Relaxed crystal structures

AgZnGaS3 (I-42d), relaxed in r2SCAN+rVV10:
{"group": "I-42d", "cell": {"a": 5.586, "c": 31.614}, "sites": [["Zn", "4a", 0, 0, 0], ["Zn", "4b", 0, 0, 0.5], ["Ag", "8c", 0, 0, 0.1694], ["Ga", "8c", 0, 0, 0.3336], ["S", "8d", 0.2774, 0.25, 0.125], ["S", "16e", 0.2689, 0.7732, 0.0396]]}
